Relaxed crystal structures

Ba2CaY2C3 (P63/mmc), relaxed in r2SCAN:
{"group": "P6_3/mmc", "cell": {"a": 3.989, "c": 31.822}, "sites": [["Ba", "4e", 0, 0, 0.058], ["Ca", "2b", 0, 0, 0.25], ["Y", "4f", "1/3", "2/3", 0.6674], ["C", "2c", "1/3", "2/3", 0.25], ["C", "4f", "1/3", "2/3", 0.2074]]}

Ba2CaY2C3 (C2/m), relaxed in r2SCAN:
{"group": "C2/m", "cell": {"a": 12.537, "b": 3.731, "c": 9.464, "beta": 120.58}, "sites": [["Ba", "4i", 0.7956, 0, 0.7079], ["Ca", "2c", 0, 0, 0.5], ["Y", "4i", 0.6128, 0, 0.9214], ["C", "2a", 0, 0, 0], ["C", "4i", 0.1793, 0, 0.8023]]}

Ba2CaY2C3 (P21/m), relaxed in r2SCAN:
{"group": "P2_1/m", "cell": {"a": 5.192, "b": 5.137, "c": 55.222, "beta": 87.98}, "sites": [["Y", "2e", 0.2512, 0.25, 0], ["C", "2e", 0.7464, 0.25, 0.0034], ["Y", "2e", 0.7436, 0.25, 0.0439], ["Ca", "2e", 0.2429, 0.75, 0.0424], ["C", "2e", 0.2255, 0.25, 0.0505], ["C", "2e", 0.7311, 0.75, 0.0506], ["C", "2e", 0.3382, 0.25, 0.0716], ["C", "2e", 0.8449, 0.75, 0.0717], ["C", "2e", 0.454, 0.25, 0.093], ["C", "2e", 0.9515, 0.75, 0.0935], ["Y", "2e", 0.9371, 0.25, 0.1004], ["Y", "2e", 0.4375, 0.75, 0.0995], ["Y", "2e", 0.4257, 0.25, 0.1424], ["Y", "2e", 0.9255, 0.75, 0.1416], ["C", "2e", 0.938, 0.25, 0.1416], ["C", "2e", 0.4391, 0.75, 0.1408], ["Ca", "2e", 0.9103, 0.25, 0.1885], ["Ca", "2e", 0.4116, 0.75, 0.1876], ["Ba", "2e", 0.3668, 0.25, 0.2486], ["Ba", "2e", 0.856, 0.75, 0.2933], ["Ba", "2e", 0.344, 0.25, 0.3392], ["Ba", "2e", 0.8159, 0.75, 0.3849], ["Ba", "2e", 0.2879, 0.25, 0.431], ["Ba", "2e", 0.7621, 0.75, 0.477]]}

Ba2CaY2C3 (P21/m), relaxed in r2SCAN:
{"group": "P2_1/m", "cell": {"a": 10.514, "b": 5.15, "c": 91.078, "beta": 88.71}, "sites": [["Ba", "2e", 0.0653, 0.25, 0.2864], ["Ba", "2e", 0.0956, 0.25, 0.5677], ["Ba", "2e", 0.1033, 0.25, 0.3994], ["Ba", "2e", 0.1144, 0.25, 0.6795], ["Ba", "2e", 0.1182, 0.25, 0.5146], ["Ba", "2e", 0.1281, 0.25, 0.2375], ["Ba", "2e", 0.1405, 0.25, 0.3488], ["Ba", "2e", 0.1513, 0.25, 0.4599], ["Ba", "2e", 0.1558, 0.25, 0.6288], ["Ba", "2e", 0.1659, 0.25, 0.7472], ["Ba", "2e", 0.5538, 0.25, 0.2365], ["Ba", "2e", 0.5908, 0.25, 0.3427], ["Ba", "2e", 0.6012, 0.25, 0.6233], ["Ba", "2e", 0.6187, 0.25, 0.5127], ["Ba", "2e", 0.62, 0.25, 0.4567], ["Ba", "2e", 0.6379, 0.25, 0.7331], ["Ba", "2e", 0.6392, 0.25, 0.2903], ["Ba", "2e", 0.6391, 0.25, 0.5722], ["Ba", "2e", 0.6519, 0.25, 0.4049], ["Ba", "2e", 0.6667, 0.25, 0.6851], ["Ca", "2e", 0.0955, 0.25, 0.1694], ["Ca", "2e", 0.1512, 0.25, 0.8306], ["Ca", "2e", 0.2514, 0.25, 0.9174], ["Ca", "2e", 0.3428, 0.25, 0.1994], ["Ca", "2e", 0.4066, 0.25, 0.7984], ["Ca", "2e", 0.6031, 0.25, 0.1694], ["Ca", "2e", 0.6504, 0.25, 0.8315], ["Ca", "2e", 0.7517, 0.25, 0.9174], ["Ca", "2e", 0.8457, 0.25, 0.2047], ["Ca", "2e", 0.905, 0.25, 0.7979], ["Y", "2e", 0.0007, 0.25, 0.9415], ["Y", "2e", 0.1092, 0.25, 0.116], ["Y", "2e", 0.1225, 0.25, 0.0258], ["Y", "2e", 0.1251, 0.25, 0.9742], ["Y", "2e", 0.1427, 0.25, 0.884], ["Y", "2e", 0.2535, 0.25, 0.0587], ["Y", "2e", 0.3533, 0.25, 0.1411], ["Y", "2e", 0.3757, 0.25, 0.0002], ["Y", "2e", 0.3971, 0.25, 0.859], ["Y", "2e", 0.4918, 0.25, 0.0827], ["Y", "2e", 0.5006, 0.25, 0.9415], ["Y", "2e", 0.6093, 0.25, 0.116], ["Y", "2e", 0.6225, 0.25, 0.0258], ["Y", "2e", 0.6251, 0.25, 0.9742], ["Y", "2e", 0.6429, 0.25, 0.8842], ["Y", "2e", 0.7536, 0.25, 0.0587], ["Y", "2e", 0.8536, 0.25, 0.1411], ["Y", "2e", 0.8756, 0.25, 0.0002], ["Y", "2e", 0.8972, 0.25, 0.8591], ["Y", "2e", 0.992, 0.25, 0.0827], ["C", "2e", 0.1146, 0.25, 0.1413], ["C", "2e", 0.1256, 0.25, 0], ["C", "2e", 0.1361, 0.25, 0.8589], ["C", "2e", 0.2445, 0.25, 0.0861], ["C", "2e", 0.2446, 0.25, 0.9459], ["C", "2e", 0.3028, 0.25, 0.099], ["C", "2e", 0.3158, 0.25, 0.9579], ["C", "2e", 0.3647, 0.25, 0.1119], ["C", "2e", 0.3672, 0.25, 0.0301], ["C", "2e", 0.3869, 0.25, 0.97], ["C", "2e", 0.3902, 0.25, 0.8878], ["C", "2e", 0.4361, 0.25, 0.0426], ["C", "2e", 0.4453, 0.25, 0.9011], ["C", "2e", 0.4982, 0.25, 0.0556], ["C", "2e", 0.4989, 0.25, 0.9143], ["C", "2e", 0.6145, 0.25, 0.1413], ["C", "2e", 0.6256, 0.25, 0], ["C", "2e", 0.6359, 0.25, 0.8593], ["C", "2e", 0.7448, 0.25, 0.0861], ["C", "2e", 0.7446, 0.25, 0.9459], ["C", "2e", 0.8031, 0.25, 0.099], ["C", "2e", 0.8159, 0.25, 0.9579], ["C", "2e", 0.8644, 0.25, 0.112], ["C", "2e", 0.8672, 0.25, 0.0301], ["C", "2e", 0.8869, 0.25, 0.9701], ["C", "2e", 0.8914, 0.25, 0.8878], ["C", "2e", 0.936, 0.25, 0.0426], ["C", "2e", 0.946, 0.25, 0.9011], ["C", "2e", 0.9983, 0.25, 0.0556], ["C", "2e", 0.9987, 0.25, 0.9143]]}

Y2C3 (C2/m), relaxed in r2SCAN:
{"group": "C2/m", "cell": {"a": 5.254, "b": 5.186, "c": 5.302, "beta": 103.37}, "sites": [["Y", "4i", 0.7039, 0, 0.2918], ["C", "2a", 0, 0, 0], ["C", "4i", 0.1822, 0, 0.2288]]}

Ba2CaY2C3 (P-1), relaxed in r2SCAN:
{"group": "P-1", "cell": {"a": 5.139, "b": 5.128, "c": 92.777, "alpha": 91.43, "beta": 90.6, "gamma": 90.73}, "sites": [["C", "2i", 0.25, 0.25, 0], ["C", "2i", 0.2098, 0.2759, 0.0145], ["C", "2i", 0.7098, 0.7759, 0.0145], ["Y", "2i", 0.7042, 0.2798, 0.0174], ["Y", "2i", 0.2042, 0.7798, 0.0174], ["Y", "2i", 0.2105, 0.2906, 0.042], ["Y", "2i", 0.7105, 0.7907, 0.042], ["C", "2i", 0.7052, 0.2924, 0.0425], ["C", "2i", 0.2052, 0.7924, 0.0425], ["Y", "2i", 0.7183, 0.3022, 0.0671], ["Y", "2i", 0.2183, 0.8022, 0.0671], ["C", "2i", 0.2154, 0.3049, 0.0719], ["C", "2i", 0.7155, 0.8049, 0.0719], ["C", "2i", 0.3196, 0.3118, 0.0853], ["C", "2i", 0.8195, 0.8119, 0.0853], ["C", "2i", 0.4172, 0.3182, 0.0988], ["C", "2i", -0.0826, 0.818, 0.0988], ["Y", "2i", -0.0837, 0.3196, 0.1018], ["Y", "2i", 0.4164, 0.8199, 0.1018], ["Y", "2i", 0.4229, 0.3308, 0.1273], ["Y", "2i", -0.0771, 0.8308, 0.1273], ["C", "2i", -0.0793, 0.33, 0.1263], ["C", "2i", 0.4213, 0.8303, 0.1263], ["C", "2i", -0.0711, 0.337, 0.1408], ["C", "2i", 0.4296, 0.8373, 0.1408], ["Ca", "2i", 0.6825, 0.0965, 0.1614], ["Ca", "2i", 0.1825, 0.5964, 0.1611], ["Ca", "2i", 0.1893, 0.1121, 0.195], ["Ca", "2i", 0.6893, 0.6121, 0.195], ["Ca", "2i", 0.6952, 0.1258, 0.2248], ["Ba", "2i", 0.1983, 0.633, 0.2407], ["Ba", "2i", 0.7042, 0.1463, 0.2701], ["Ba", "2i", 0.2097, 0.6587, 0.2976], ["Ba", "2i", 0.715, 0.1707, 0.3243], ["Ba", "2i", 0.2204, 0.6829, 0.3513], ["Ba", "2i", 0.7258, 0.1952, 0.3784], ["Ba", "2i", 0.2312, 0.7073, 0.4054], ["Ba", "2i", 0.7365, 0.2195, 0.4324], ["Ba", "2i", 0.2419, 0.7317, 0.4595], ["Ba", "2i", 0.7473, 0.2439, 0.4865]]}

Ba2CaY2C3 (P-1), relaxed in r2SCAN:
{"group": "P-1", "cell": {"a": 6.644, "b": 10.624, "c": 21.741, "alpha": 91, "beta": 82.35, "gamma": 74.53}, "sites": [["Ba", "2i", 0.0253, 0.0167, 0.3952], ["Ba", "2i", 0.1706, 0.5608, 0.2137], ["Ba", "2i", 0.2185, 0.6, 0.4333], ["Ba", "2i", 0.3864, 0.2105, 0.6949], ["Ba", "2i", 0.4014, 0.2122, 0.4934], ["Ba", "2i", 0.4684, 0.7992, 0.7028], ["Ca", "2i", 0.1121, 0.2345, 0.1943], ["Ca", "2i", 0.1398, 0.5925, 0.6287], ["Ca", "2i", 0.1385, 0.9084, 0.1949], ["Y", "2i", 0.2181, 0.882, 0.0295], ["Y", "2i", 0.2178, 0.2142, 0.0271], ["Y", "2i", 0.2198, 0.5476, 0.0293], ["Y", "2i", 0.3057, 0.3623, 0.8823], ["Y", "2i", 0.3184, 0.694, 0.8853], ["Y", "2i", 0.3181, 0.0236, 0.8817], ["C", "2i", 0.0158, 0.0847, 0.1165], ["C", "2i", 0.0187, 0.4135, 0.1164], ["C", "2i", 0.0193, 0.7566, 0.1192], ["C", "2i", 0.0677, 0.235, 0.9328], ["C", "2i", 0.0677, 0.571, 0.9357], ["C", "2i", 0.071, 0.9024, 0.9359], ["C", "2i", 0.4604, 0.339, 0.9709], ["C", "2i", 0.4653, 0.672, 0.9752], ["C", "2i", 0.4653, 0.0043, 0.9727]]}
